Relaxed structures: PdAl with Co on 1 of 12 Pd sites

The cell and atoms relaxed within their starting symmetry. The learned potential PET-MAD chose the sites of any additives.

The crystal (Al12CoPd11), relaxed in r2SCAN:
24
Lattice="6.8489 -0.0119 0.0082 -3.4348 5.9489 -0.0003 0.01 0.0053 8.3969" pbc="T T T"
Al 2.75 2.306 0.422
Al -1.743 4.229 0.422
Al 2.384 5.343 0.429
Pd -0.019 5.932 1.224
Al 0.014 1.957 1.469
Pd 4.437 2.558 2.378
Pd 1.715 3.787 2.382
Pd -2.713 5.565 2.375
Al 5.141 0.236 3.24
Al 2.366 1.37 3.237
Al -0.649 4.338 3.235
Pd 0.001 1.99 4.039
Al 3.42 3.956 4.297
Pd 4.127 1.574 5.194
Pd 1.017 4.557 5.199
Pd -1.739 5.784 5.198
Al -1.055 3.354 6.03
Al 6.216 0.375 6.087
Al 1.704 2.212 6.076
Pd 3.45 3.97 6.851
Al 3.386 0.002 7.1
Co 1.005 0.567 7.991
Pd 5.162 1.796 7.986
Pd 0.713 3.548 7.996
